Relaxed point defects in Ge2MgLi4TeSe6 (Cc)

Each is one defect in a periodic cell, named by the atoms that it adds and removes. Nearby atoms may have rearranged, and its site needn't be the most stable one. Unless it was free, the lattice is the bulk crystal's, which may come from another functional.

One interstitial Se atom (Ge8Li16Mg4Se25Te4, charge -1, atomic moments summing to 0.6 μB), loosely relaxed in r2SCAN:
57
Lattice="-9.0818 3.5973 -0.0232 0.6221 0 -10.7072 -9.0818 -10.7918 -0.0232" pbc="T T T"
Se -11.701 -2.291 -10.407
Se -5.241 0.94 -10.323
Ge -12.938 -4.239 -10.19
Se -6.019 -6.934 -10.061
Ge -4.364 -1.205 -10.084
Se -10.426 -8.462 -9.859
Te -6 -3.071 -9.324
Li -9.735 1.326 -9.277
Li -9.875 -6.012 -9.195
Se -9.022 -1.078 -9.089
Te -15.818 -6.17 -9.039
Se -2.767 -1.347 -8.341
Se -11.974 -5.069 -8.192
Li -6.02 1.94 -8.17
Li -5.959 -5.612 -7.957
Mg -11.009 -2.6 -7.89
Mg -11.25 -9.727 -7.744
Se -8.292 -5.987 -7.21
Se -8.214 1.255 -7.205
Li -7.505 -1.249 -6.928
Li -7.563 -8.359 -6.691
Se -3.989 -4.912 -6.681
Se -13.211 -8.4 -6.611
Li -3.556 -2.384 -6.123
Li -12.687 -5.968 -5.937
Se -9.501 -9.721 -5.835
Se -9.426 -2.567 -5.77
Ge -8.906 -4.795 -5.314
Ge -8.868 2.446 -5.347
Se -5.522 -1.044 -5.198
Se -14.655 -4.663 -5.138
Ge -13.904 -2.478 -4.82
Ge -4.925 1.156 -4.725
Se -10.706 1.271 -4.424
Se -10.737 -5.834 -4.252
Li -10.357 -8.341 -3.879
Li -10.315 -1.223 -3.756
Te -6.835 -4.728 -3.68
Te -6.888 2.506 -3.598
Se -12.449 -9.36 -2.966
Li -6.207 -1.994 -2.978
Se -12.56 -2.145 -2.928
Li -15.319 -5.529 -2.843
Mg -2.412 -0.885 -2.445
Mg -11.51 -4.39 -2.199
Se -8.598 -8.607 -2.108
Se -8.425 -1.344 -2.032
Li -7.932 -6.293 -1.529
Se -4.264 -2.257 -1.364
Li -7.765 0.96 -1.288
Se -13.399 -5.852 -1.22
Li -13.111 -8.383 -0.666
Li -5.059 -4.615 -0.713
Se -9.704 2.518 -0.645
Se -9.582 -4.674 -0.49
Ge -9.199 -9.637 -0.093
Ge -8.759 -2.488 -0.03

One interstitial Te atom (Ge8Li16Mg4Se24Te5, charge -2), loosely relaxed in r2SCAN:
57
Lattice="-9.0818 3.5973 -0.0232 0.6221 0 -10.7072 -9.0818 -10.7918 -0.0232" pbc="T T T"
Se -5.147 -6.173 -10.419
Se -5.242 0.962 -10.326
Ge -13.336 -4.698 -10.01
Ge -4.543 -1.217 -10.013
Se -10.236 -1.085 -9.807
Te -8.612 -8.519 -9.324
Li -9.741 1.43 -9.317
Se -11.294 -7.82 -9.12
Li -9.811 -5.795 -9.126
Te -15.067 -6.28 -9.023
Te -6.552 -2.562 -8.945
Se -11.721 -4.478 -8.299
Se -2.868 -1.4 -8.324
Li -5.927 -5.304 -8.207
Li -5.912 1.867 -8.081
Mg -11.122 -2.168 -7.604
Mg -2.29 1.013 -7.57
Se -8.197 1.213 -7.266
Se -8.122 -5.999 -7.203
Li -7.35 -8.433 -6.642
Li -7.386 -1.07 -6.647
Se -4.166 -4.696 -6.511
Se -13.268 -8.535 -6.372
Li -12.566 -5.965 -6.427
Li -3.596 -2.264 -6.033
Se -9.428 -9.841 -5.875
Se -9.272 -2.489 -5.813
Ge -8.783 -4.783 -5.342
Ge -8.854 2.35 -5.336
Se -14.395 -4.637 -5.133
Se -5.552 -1.161 -4.989
Ge -4.843 -6.009 -4.636
Se -10.743 -5.818 -4.527
Ge -4.935 1.045 -4.492
Se -10.722 1.196 -4.442
Li -10.342 -8.342 -3.992
Li -10.117 -1.195 -3.812
Te -6.914 -4.875 -3.482
Te -6.936 2.461 -3.532
Se -12.278 -2.124 -2.954
Li -15.244 -5.589 -2.939
Li -6.301 -2.226 -2.871
Se -3.275 1.275 -2.763
Mg -11.495 -4.514 -2.45
Se -8.431 -8.434 -2.415
Mg -2.473 -1.159 -2.286
Se -8.399 -1.254 -1.961
Se -13.33 -5.852 -1.307
Li -7.734 1.033 -1.276
Se -4.45 -2.448 -1.192
Ge -10.049 -9.432 -0.953
Li -7.966 -6.583 -0.858
Se -9.613 2.534 -0.705
Li -12.994 -8.36 -0.572
Se -9.675 -4.582 -0.587
Li -12.924 -1.257 -0.635
Ge -9.094 -2.363 -0.048

One interstitial Te atom (Ge8Li16Mg4Se24Te5, charge -1, atomic moments summing to 0.6 μB), loosely relaxed in r2SCAN:
57
Lattice="-9.0818 3.5973 -0.0232 0.6221 0 -10.7072 -9.0818 -10.7918 -0.0232" pbc="T T T"
Se -5.171 -6.169 -10.409
Se -5.283 0.955 -10.313
Ge -13.363 -4.688 -9.988
Ge -4.561 -1.221 -10.018
Se -10.258 -1.079 -9.786
Te -8.649 -8.586 -9.348
Li -9.727 1.416 -9.28
Se -11.317 -7.883 -9.222
Li -9.849 -5.811 -9.135
Te -15.085 -6.281 -8.975
Te -6.557 -2.549 -8.936
Se -11.749 -4.509 -8.275
Se -2.872 -1.399 -8.34
Li -5.939 -5.278 -8.207
Li -5.829 1.868 -8.036
Mg -11.122 -2.193 -7.597
Mg -2.255 0.993 -7.59
Se -8.117 1.204 -7.274
Se -8.128 -6.039 -7.226
Li -7.285 -8.418 -6.585
Li -7.309 -1.072 -6.599
Se -4.169 -4.707 -6.507
Li -12.59 -5.912 -6.354
Se -13.169 -8.515 -6.322
Li -3.582 -2.271 -6.06
Se -9.377 -9.841 -5.899
Se -9.224 -2.522 -5.849
Ge -8.791 -4.814 -5.366
Ge -8.816 2.343 -5.369
Se -14.392 -4.632 -5.064
Se -5.46 -1.11 -4.899
Ge -4.827 -5.994 -4.618
Se -10.744 -5.81 -4.511
Se -10.685 1.178 -4.506
Ge -4.895 1.109 -4.447
Li -10.401 -8.342 -4.084
Li -10.1 -1.223 -3.855
Te -6.928 -4.87 -3.501
Te -6.92 2.485 -3.516
Li -15.252 -5.592 -2.905
Se -12.266 -2.088 -2.947
Li -6.362 -2.216 -2.843
Se -3.216 1.296 -2.713
Se -8.48 -8.398 -2.448
Mg -11.513 -4.488 -2.438
Mg -2.596 -1.201 -2.414
Se -8.445 -1.231 -1.946
Se -13.356 -5.826 -1.289
Li -7.732 1.03 -1.284
Se -4.497 -2.465 -1.195
Ge -9.838 -9.545 -0.942
Li -7.957 -6.461 -0.946
Se -9.731 2.474 -0.796
Li -13.146 -8.332 -0.608
Se -9.702 -4.564 -0.565
Li -12.937 -1.267 -0.621
Ge -9.112 -2.346 -0.026

One interstitial Mg atom (Ge8Li16Mg5Se24Te4, charge +2), relaxed in r2SCAN:
57
Lattice="-9.0818 3.5973 -0.0232 0.6221 0 -10.7072 -9.0818 -10.7918 -0.0232" pbc="T T T"
Ge -8.509 -2.331 -10.639
Se -5.043 -6.245 -10.263
Se -5.036 0.97 -10.319
Ge -13.63 -4.921 -10.092
Ge -4.494 -1.253 -9.98
Se -10.357 -8.502 -9.789
Se -10.392 -1.23 -9.56
Li -9.849 1.383 -9.583
Li -9.806 -6.046 -9.323
Te -15.691 -6.179 -9.081
Te -6.52 -2.543 -8.914
Se -12.017 -5.311 -8.39
Li -5.979 -5.262 -8.172
Se -2.819 -1.47 -8.235
Li -6.006 1.927 -8.246
Mg -11.468 -2.937 -7.861
Mg -2.161 1.003 -7.701
Se -8.205 -6.014 -7.33
Se -8.268 1.116 -7.317
Mg -10.554 -0.095 -6.978
Li -7.378 -8.295 -6.691
Se -13.228 -8.5 -6.621
Se -3.986 -4.793 -6.619
Li -7.398 -1.189 -6.584
Li -12.646 -6.043 -6.023
Se -9.492 -2.608 -6.038
Li -3.827 -2.195 -5.987
Se -9.35 -9.787 -5.941
Ge -8.843 -4.861 -5.434
Ge -8.785 2.408 -5.393
Se -14.494 -4.554 -5.116
Se -5.614 -1.012 -4.848
Ge -4.787 -5.972 -4.638
Se -10.662 1.158 -4.555
Ge -4.865 1.188 -4.648
Se -10.664 -5.919 -4.398
Li -10.135 -8.408 -3.889
Li -10.055 -1.358 -3.82
Te -6.854 -4.625 -3.698
Te -6.861 2.567 -3.633
Se -12.283 -9.439 -3.01
Li -15.43 -5.437 -2.938
Se -12.267 -2.155 -2.947
Li -6.392 -1.946 -2.655
Mg -11.581 -4.58 -2.357
Mg -2.594 -1.053 -2.413
Se -8.509 -8.195 -1.946
Se -8.574 -1.059 -1.784
Se -13.531 -5.996 -1.351
Li -7.635 -5.977 -1.164
Se -4.41 -2.456 -1.169
Li -7.602 1.167 -1.21
Li -12.902 -8.442 -0.752
Se -9.631 2.655 -0.841
Li -12.923 -1.296 -0.638
Se -9.693 -4.524 -0.547
Ge -9.145 -9.517 -0.154

One interstitial Mg atom (Ge8Li16Mg5Se24Te4, charge +1, atomic moments summing to 0.6 μB), relaxed in r2SCAN:
57
Lattice="-9.0818 3.5973 -0.0232 0.6221 0 -10.7072 -9.0818 -10.7918 -0.0232" pbc="T T T"
Ge -8.498 -2.319 -10.689
Se -5.09 -6.255 -10.292
Se -5.053 0.989 -10.332
Ge -13.627 -4.907 -10.087
Ge -4.483 -1.234 -9.977
Se -10.345 -8.469 -9.795
Li -9.854 1.35 -9.574
Se -10.412 -1.219 -9.504
Li -9.781 -6.004 -9.314
Te -15.691 -6.157 -9.063
Te -6.455 -2.563 -8.933
Se -12.011 -5.288 -8.385
Li -6.015 1.94 -8.253
Li -5.922 -5.246 -8.163
Se -2.791 -1.391 -8.25
Mg -11.406 -2.927 -7.812
Mg -11.231 -9.738 -7.719
Se -8.173 -5.966 -7.312
Se -8.27 1.127 -7.331
Mg -10.574 -0.084 -7.023
Li -7.373 -8.263 -6.651
Se -13.239 -8.484 -6.623
Se -3.921 -4.804 -6.65
Li -7.397 -1.204 -6.628
Li -3.85 -2.226 -6.058
Li -12.678 -6.028 -6.033
Se -9.485 -2.583 -5.986
Se -9.348 -9.762 -5.93
Ge -8.838 -4.839 -5.396
Ge -8.803 2.413 -5.403
Se -14.516 -4.626 -5.078
Se -5.604 -1.023 -4.892
Ge -4.871 1.175 -4.659
Ge -4.815 -5.992 -4.617
Se -10.698 1.177 -4.579
Se -10.697 -5.923 -4.427
Li -10.149 -8.386 -3.884
Li -10.121 -1.337 -3.792
Te -6.931 -4.638 -3.614
Te -6.877 2.538 -3.63
Se -12.29 -9.444 -3.012
Li -15.416 -5.492 -2.922
Se -12.286 -2.192 -2.874
Li -6.362 -1.999 -2.704
Mg -11.576 -4.598 -2.356
Mg -2.578 -1.058 -2.422
Se -8.497 -8.25 -1.956
Se -8.52 -1.071 -1.875
Se -13.53 -6.016 -1.329
Li -7.679 -6.007 -1.19
Se -4.388 -2.436 -1.172
Li -7.609 1.135 -1.239
Se -9.632 2.64 -0.821
Li -12.907 -8.451 -0.742
Se -9.694 -4.553 -0.574
Li -12.917 -1.282 -0.582
Ge -9.144 -9.529 -0.14

One interstitial Ge atom (Ge9Li16Mg4Se24Te4, charge +4), loosely relaxed in r2SCAN:
57
Lattice="-9.0818 3.5973 -0.0232 0.6221 0 -10.7072 -9.0818 -10.7918 -0.0232" pbc="T T T"
Ge -8.506 -9.456 -10.715
Se -5.189 1.05 -10.269
Ge -13.591 -4.927 -10.092
Se -4.971 -6.222 -9.982
Ge -4.303 -1.034 -9.926
Se -10.341 -1.088 -9.833
Se -10.307 -8.395 -9.626
Li -9.961 -5.905 -9.507
Te -6.408 -2.779 -9.27
Li -9.747 1.4 -9.301
Te -15.633 -6.125 -8.961
Se -12.026 -5.113 -8.275
Mg -11.436 -2.652 -8.186
Se -2.776 -1.398 -8.218
Li -6.032 1.95 -8.085
Li -14.369 -3.648 -7.594
Mg -2.163 1.028 -7.6
Se -8.185 -5.772 -7.398
Se -8.255 1.212 -7.28
Ge -6.446 -4.112 -7.011
Li -7.732 -8.355 -6.676
Se -13.188 -8.395 -6.6
Se -4.168 -4.849 -6.575
Li -7.688 -0.927 -6.271
Se -9.78 -2.519 -6.058
Li -12.784 -6.023 -5.987
Li -3.481 -2.179 -5.935
Se -9.474 -9.799 -5.767
Ge -9.252 -4.728 -5.466
Ge -8.84 2.361 -5.359
Se -14.754 -4.531 -5.119
Se -5.485 -0.982 -5.029
Ge -4.826 1.245 -4.663
Ge -4.992 -5.998 -4.537
Se -10.789 -6.049 -4.384
Te -6.905 -4.069 -4.297
Se -10.673 1.242 -4.349
Li -10.279 -1.202 -3.839
Li -10.128 -8.514 -3.687
Te -6.88 2.476 -3.604
Se -12.366 -9.356 -2.9
Li -15.537 -5.635 -2.857
Se -12.46 -2.186 -2.9
Li -6.107 -1.226 -2.61
Mg -11.699 -4.619 -2.385
Mg -2.456 -0.931 -2.339
Se -8.491 -1.104 -1.946
Se -8.46 -8.151 -1.811
Se -13.54 -6.056 -1.315
Li -7.758 1.21 -1.193
Se -4.412 -2.279 -1.135
Li -7.653 -6.084 -0.702
Se -9.687 -4.551 -0.749
Li -12.924 -8.454 -0.585
Li -3.97 -4.733 -0.613
Se -9.662 2.728 -0.6
Ge -9.31 -2.32 -0.18

One interstitial Ge atom (Ge9Li16Mg4Se24Te4, charge +2), relaxed in r2SCAN:
57
Lattice="-9.0818 3.5973 -0.0232 0.6221 0 -10.7072 -9.0818 -10.7918 -0.0232" pbc="T T T"
Ge -8.473 -2.362 -10.688
Se -5.07 -6.21 -10.265
Se -5.043 0.969 -10.319
Ge -13.62 -4.867 -10.043
Ge -4.496 -1.254 -9.985
Se -10.362 -8.497 -9.751
Se -10.333 -1.257 -9.601
Li -9.875 1.362 -9.588
Li -9.838 -6.025 -9.287
Te -15.684 -6.126 -9.034
Te -6.508 -2.561 -8.935
Se -12.013 -5.219 -8.332
Li -5.933 2.004 -8.259
Li -6.008 -5.287 -8.156
Se -2.831 -1.452 -8.216
Mg -11.415 -2.852 -7.746
Mg -2.149 1.013 -7.663
Se -8.233 -5.996 -7.3
Se -8.225 1.214 -7.324
Ge -10.457 -0.073 -6.99
Se -13.204 -8.477 -6.593
Li -7.398 -8.269 -6.641
Li -7.359 -1.157 -6.621
Se -4.104 -4.864 -6.54
Li -12.688 -6.004 -6.003
Se -9.444 -2.56 -5.965
Li -3.807 -2.3 -5.971
Se -9.361 -9.762 -5.887
Ge -8.843 -4.854 -5.39
Ge -8.771 2.447 -5.345
Se -14.563 -4.618 -5.027
Se -5.575 -1.015 -4.881
Ge -4.868 -6.023 -4.588
Ge -4.849 1.183 -4.639
Se -10.645 1.2 -4.501
Se -10.705 -5.88 -4.393
Li -10.148 -8.35 -3.854
Li -10.113 -1.331 -3.806
Te -6.897 -4.656 -3.621
Te -6.844 2.547 -3.605
Se -12.288 -9.4 -2.983
Se -12.311 -2.17 -2.926
Li -15.447 -5.473 -2.844
Li -6.348 -1.978 -2.696
Mg -2.573 -0.991 -2.357
Mg -11.602 -4.573 -2.329
Se -8.523 -8.203 -1.913
Se -8.534 -1.095 -1.832
Se -13.531 -5.986 -1.282
Se -4.38 -2.44 -1.169
Li -7.612 1.134 -1.211
Li -7.655 -5.995 -1.141
Se -9.609 2.662 -0.8
Li -12.904 -8.429 -0.71
Li -12.928 -1.293 -0.624
Se -9.698 -4.552 -0.541
Ge -9.142 -9.507 -0.106

One interstitial Ge atom (Ge9Li16Mg4Se24Te4, charge +3, atomic moments summing to 0.6 μB), loosely relaxed in r2SCAN:
57
Lattice="-9.0818 3.5973 -0.0232 0.6221 0 -10.7072 -9.0818 -10.7918 -0.0232" pbc="T T T"
Se -5.239 0.977 -10.34
Se -5.07 -6.168 -10.07
Ge -13.616 -4.86 -10.084
Ge -4.407 -1.143 -10.026
Se -10.242 -1.127 -9.764
Se -10.347 -8.374 -9.679
Te -6.357 -2.9 -9.445
Li -9.888 -5.892 -9.267
Li -9.778 1.407 -9.335
Te -15.671 -6.062 -8.968
Se -12.055 -4.992 -8.266
Se -2.862 -1.424 -8.286
Li -6.061 1.962 -8.179
Mg -11.333 -2.57 -7.971
Mg -2.196 0.997 -7.682
Li -14.447 -3.349 -7.603
Se -8.04 -5.687 -7.286
Se -8.267 1.191 -7.295
Ge -6.543 -3.669 -6.816
Se -13.224 -8.432 -6.647
Li -7.715 -8.298 -6.634
Se -4.212 -4.767 -6.506
Li -7.68 -0.867 -6.106
Li -12.794 -6 -6.036
Se -9.583 -2.571 -5.989
Li -3.446 -2.241 -5.954
Se -9.501 -9.796 -5.824
Ge -8.852 2.375 -5.39
Ge -9.091 -4.789 -5.32
Se -14.724 -4.521 -5.145
Se -5.447 -1.025 -5.023
Ge -4.835 1.232 -4.687
Ge -4.975 -5.981 -4.532
Se -10.798 -6.053 -4.432
Se -10.649 1.254 -4.336
Li -10.325 -1.226 -3.881
Li -10.129 -8.483 -3.73
Te -6.964 -4.414 -3.73
Te -6.897 2.469 -3.641
Se -12.364 -9.337 -2.94
Li -15.507 -5.62 -2.911
Se -12.424 -2.233 -2.895
Li -6.192 -1.591 -2.692
Mg -11.69 -4.663 -2.393
Mg -2.436 -0.894 -2.36
Se -8.558 -1.176 -2.027
Se -8.452 -8.144 -1.865
Se -13.58 -6.032 -1.289
Li -7.794 1.121 -1.275
Se -4.313 -2.323 -1.236
Li -7.645 -5.956 -0.981
Li -12.987 -8.469 -0.604
Se -9.78 -4.597 -0.643
Li -12.961 -1.18 -0.608
Se -9.632 2.761 -0.631
Ge -9.237 -2.368 -0.173
Ge -9.129 -9.412 -0.038

One interstitial Ge atom (Ge9Li16Mg4Se24Te4, charge +1, atomic moments summing to 0.6 μB), loosely relaxed in r2SCAN:
57
Lattice="-9.0818 3.5973 -0.0232 0.6221 0 -10.7072 -9.0818 -10.7918 -0.0232" pbc="T T T"
Ge -8.498 -2.369 -10.672
Se -5.14 1.073 -10.425
Se -5.071 -6.186 -10.253
Ge -13.62 -4.841 -10.028
Ge -4.538 -1.142 -10.031
Se -10.391 -8.514 -9.753
Se -10.353 -1.235 -9.617
Li -9.88 1.357 -9.521
Li -9.829 -6.041 -9.248
Te -15.688 -6.105 -9.016
Te -6.525 -2.503 -8.948
Se -12.009 -5.182 -8.319
Se -2.889 -1.466 -8.283
Li -5.915 2.03 -8.294
Li -6.028 -5.245 -8.136
Mg -11.411 -2.805 -7.737
Mg -2.154 0.948 -7.671
Se -8.218 -6.053 -7.292
Se -8.168 1.231 -7.318
Ge -10.403 -0.098 -6.939
Se -13.192 -8.493 -6.613
Li -7.378 -8.276 -6.607
Li -7.372 -1.147 -6.627
Se -4.103 -4.853 -6.509
Li -12.653 -6.024 -5.989
Se -9.454 -2.505 -5.993
Li -3.721 -2.302 -5.984
Se -9.362 -9.755 -5.896
Ge -8.844 -4.856 -5.38
Ge -8.765 2.45 -5.355
Se -14.526 -4.631 -5.017
Se -5.549 -1.036 -4.918
Ge -4.846 1.167 -4.66
Ge -4.832 -6.031 -4.552
Se -10.707 -5.962 -4.363
Se -10.608 1.204 -4.443
Li -10.147 -8.386 -3.846
Li -10.103 -1.336 -3.821
Te -6.841 -4.699 -3.572
Te -6.835 2.547 -3.607
Se -12.292 -9.414 -2.991
Se -12.249 -2.212 -2.906
Li -15.433 -5.477 -2.846
Li -6.372 -2.009 -2.75
Mg -2.591 -1.007 -2.353
Mg -11.566 -4.621 -2.338
Se -8.519 -8.224 -1.898
Se -8.552 -1.138 -1.845
Se -13.533 -5.965 -1.266
Li -7.695 1.123 -1.277
Se -4.438 -2.398 -1.202
Li -7.649 -5.997 -1.147
Se -9.647 2.651 -0.762
Li -12.928 -8.41 -0.729
Li -12.946 -1.245 -0.652
Se -9.699 -4.575 -0.514
Ge -9.154 -9.518 -0.088

Se in place of one Li atom (Ge8Li15Mg4Se25Te4, charge +1), relaxed in r2SCAN:
56
Lattice="-9.0818 3.5973 -0.0232 0.6221 0 -10.7072 -9.0818 -10.7918 -0.0232" pbc="T T T"
Ge -8.553 -9.56 -10.579
Se -4.929 -6.285 -10.404
Se -5.233 1.018 -10.349
Ge -13.52 -4.948 -9.979
Ge -4.569 -1.188 -10.038
Se -10.38 -1.168 -9.765
Se -10.435 -8.499 -9.691
Li -9.846 1.323 -9.326
Li -9.785 -6.077 -9.165
Te -6.6 -2.593 -9.096
Te -15.625 -6.081 -8.905
Se -2.938 -1.438 -8.333
Li -5.924 -5.257 -8.237
Se -11.943 -5.068 -8.244
Li -6.012 1.958 -8.161
Mg -11.227 -2.615 -7.754
Mg -2.213 0.921 -7.621
Se -8.108 -6.039 -7.319
Se -8.233 1.184 -7.321
Li -7.374 -1.104 -6.707
Se -13.188 -8.446 -6.587
Se -4.07 -4.835 -6.643
Li -7.363 -8.278 -6.517
Li -12.643 -6.004 -6.012
Se -9.327 -2.58 -6.015
Li -3.581 -2.366 -6.034
Se -9.337 -9.791 -5.934
Ge -8.756 -4.793 -5.467
Ge -8.833 2.349 -5.408
Se -14.481 -4.637 -4.978
Se -5.485 -1.026 -5.014
Ge -4.848 -5.967 -4.718
Ge -4.856 1.18 -4.653
Se -10.62 -5.895 -4.473
Se -10.681 1.275 -4.408
Li -10.274 -8.339 -4.073
Li -10.169 -1.229 -4.009
Te -6.88 -4.732 -3.665
Te -6.886 2.518 -3.632
Se -12.293 -9.349 -2.972
Se -12.292 -2.15 -3.048
Li -6.35 -2.041 -2.888
Li -15.379 -5.481 -2.817
Mg -11.763 -4.591 -2.571
Mg -2.525 -0.953 -2.389
Se -8.555 -1.22 -2.014
Se -8.493 -8.111 -1.7
Se -4.437 -2.306 -1.27
Li -7.713 1.038 -1.327
Se -13.518 -6.082 -1.236
Li -12.854 -1.116 -0.823
Li -13 -8.546 -0.682
Se -9.619 2.687 -0.698
Se -10.187 -4.477 -0.48
Se -8.014 -6.17 -0.443
Ge -9.225 -2.325 -0.101

Se in place of one Li atom (Ge8Li15Mg4Se25Te4, charge +3), relaxed in r2SCAN:
56
Lattice="-9.0818 3.5973 -0.0232 0.6221 0 -10.7072 -9.0818 -10.7918 -0.0232" pbc="T T T"
Ge -8.569 -9.542 -10.533
Se -5.171 -6.202 -10.337
Se -5.167 1.053 -10.309
Ge -13.631 -4.926 -10.008
Ge -4.494 -1.142 -9.998
Se -10.405 -1.354 -9.819
Se -10.433 -8.44 -9.723
Li -9.836 1.246 -9.416
Li -9.936 -6.024 -9.122
Te -6.532 -2.491 -8.977
Te -15.656 -6.109 -8.881
Se -12.028 -4.899 -8.3
Se -2.851 -1.453 -8.336
Li -6.107 -5.146 -8.119
Li -6.053 1.852 -8.121
Mg -11.241 -2.517 -7.657
Mg -2.224 0.939 -7.646
Se -8.241 -6.072 -7.279
Se -8.301 1.101 -7.339
Se -13.203 -8.424 -6.627
Se -4.16 -4.81 -6.567
Li -7.376 -1.083 -6.594
Li -7.413 -8.295 -6.507
Se -9.343 -9.834 -5.978
Li -12.647 -5.992 -6.035
Li -3.518 -2.331 -6.029
Se -9.358 -2.566 -5.907
Ge -8.925 -4.819 -5.469
Ge -8.865 2.308 -5.441
Se -14.537 -4.652 -4.975
Se -5.419 -1.029 -5.021
Ge -13.875 -2.458 -4.691
Ge -4.84 1.206 -4.685
Se -10.657 -5.949 -4.367
Se -10.69 1.268 -4.375
Li -10.231 -8.434 -4.08
Li -10.194 -1.188 -3.901
Te -6.836 -4.536 -3.77
Te -6.911 2.442 -3.661
Se -12.31 -9.291 -2.988
Se -12.313 -2.175 -2.952
Li -15.324 -5.733 -2.889
Li -6.255 -1.694 -2.772
Mg -11.68 -4.586 -2.446
Mg -2.549 -0.896 -2.42
Se -8.536 -1.144 -1.953
Se -8.448 -8.328 -1.85
Se -7.707 -6.045 -1.334
Li -7.661 1.11 -1.25
Se -13.485 -6.014 -1.211
Se -4.404 -2.285 -1.228
Li -12.947 -1.102 -0.776
Se -9.593 2.761 -0.764
Li -12.999 -8.516 -0.703
Se -9.774 -4.595 -0.489
Ge -9.06 -2.271 -0.027

Se in place of one Li atom (Ge8Li15Mg4Se25Te4, charge -1), loosely relaxed in r2SCAN:
56
Lattice="-9.0818 3.5973 -0.0232 0.6221 0 -10.7072 -9.0818 -10.7918 -0.0232" pbc="T T T"
Se -9.908 -3.82 -10.719
Ge -8.57 -1.926 -10.705
Se -5.017 -6.306 -10.576
Se -5.132 1.041 -10.378
Ge -13.521 -4.879 -10.042
Ge -4.512 -1.172 -10.018
Se -10.434 -8.672 -9.712
Se -10.296 -0.725 -9.638
Li -9.829 -6.227 -9.297
Te -6.576 -2.474 -9.052
Li -9.761 1.64 -9.112
Te -15.633 -6.098 -9.005
Li -5.923 -5.275 -8.447
Se -12.01 -5.182 -8.248
Se -2.967 -1.426 -8.23
Li -5.994 1.995 -8.212
Mg -11.097 -2.724 -8.037
Mg -2.201 0.915 -7.582
Se -8.069 -6.113 -7.434
Se -8.148 1.156 -7.245
Se -3.992 -4.998 -6.755
Se -13.213 -8.528 -6.568
Li -7.376 -8.36 -6.578
Li -7.37 -1.153 -6.637
Se -9.319 -2.698 -6.085
Li -12.791 -6.048 -6.008
Li -3.606 -2.518 -6.01
Se -9.351 -9.842 -5.898
Ge -8.745 -4.933 -5.55
Ge -8.781 2.322 -5.346
Se -14.616 -4.728 -4.888
Se -5.504 -1.126 -4.946
Ge -13.846 -2.526 -4.838
Se -10.633 -6.031 -4.634
Ge -4.88 1.1 -4.621
Se -10.659 1.211 -4.398
Li -10.172 -1.337 -4.003
Li -10.161 -8.449 -3.917
Te -6.819 -4.838 -3.723
Te -6.798 2.621 -3.642
Se -12.246 -2.453 -3.072
Se -3.198 1.326 -2.951
Li -6.329 -2.162 -2.799
Mg -11.39 -4.935 -2.364
Li -15.08 -4.102 -2.271
Mg -2.464 -1.053 -2.321
Se -8.474 -1.107 -2.033
Se -8.556 -8.277 -1.902
Li -7.611 1.154 -1.378
Se -13.589 -6.04 -1.312
Se -4.394 -2.396 -1.202
Se -9.407 -5.941 -0.945
Li -12.925 -8.45 -0.734
Li -12.703 -1.354 -0.729
Se -9.591 2.575 -0.617
Ge -9.134 -9.571 -0.037

Se in place of one Li atom (Ge8Li15Mg4Se25Te4, charge -3), relaxed in r2SCAN:
56
Lattice="-9.0818 3.5973 -0.0232 0.6221 0 -10.7072 -9.0818 -10.7918 -0.0232" pbc="T T T"
Se -5.108 1.135 -10.408
Ge -13.565 -4.777 -10.158
Ge -4.582 -1.105 -10.041
Se -10.332 -8.523 -9.863
Se -10.476 -1.253 -9.899
Se -4.779 -5.605 -9.454
Li -9.822 -5.958 -9.369
Li -9.987 1.108 -9.103
Te -15.702 -6.226 -8.978
Te -6.738 -2.175 -9.005
Se -2.987 -1.33 -8.281
Se -11.923 -5.247 -8.248
Li -6.066 1.975 -8.221
Mg -11.579 -2.747 -7.995
Li -6.297 -4.668 -7.872
Mg -11.274 -9.723 -7.772
Se -8.21 -6.112 -7.408
Se -8.251 1.175 -7.243
Li -7.364 -8.336 -6.651
Se -13.251 -8.487 -6.591
Se -4.149 -4.746 -6.49
Li -7.596 -1.096 -6.526
Se -9.559 -2.65 -6.191
Li -12.708 -5.958 -5.99
Li -3.591 -2.309 -5.999
Se -9.424 -9.754 -5.931
Ge -8.898 -4.867 -5.552
Ge -8.827 2.416 -5.36
Se -5.584 -1.127 -5.032
Se -14.601 -4.578 -4.912
Ge -4.947 1.102 -4.659
Ge -4.903 -5.943 -4.604
Se -10.708 -5.956 -4.439
Se -10.673 1.255 -4.407
Li -10.153 -1.286 -4.077
Li -10.231 -8.401 -3.88
Te -6.811 2.672 -3.651
Te -7.078 -4.818 -3.568
Se -12.238 -2.181 -3.012
Se -3.219 1.225 -3.029
Li -6.411 -2.142 -2.868
Li -15.168 -4.711 -2.352
Mg -11.571 -4.622 -2.395
Mg -2.435 -1.088 -2.278
Se -8.523 -8.989 -2.12
Se -8.513 -1.08 -2.066
Se -13.328 -6.18 -1.491
Li -7.711 1.184 -1.322
Se -4.493 -2.302 -1.243
Se -6.325 -5.999 -0.951
Li -12.86 -8.485 -0.839
Li -4.064 -4.799 -0.785
Se -9.643 -4.505 -0.685
Se -9.776 2.348 -0.411
Ge -9.238 -2.278 -0.19
Ge -9.127 -9.777 -0.032
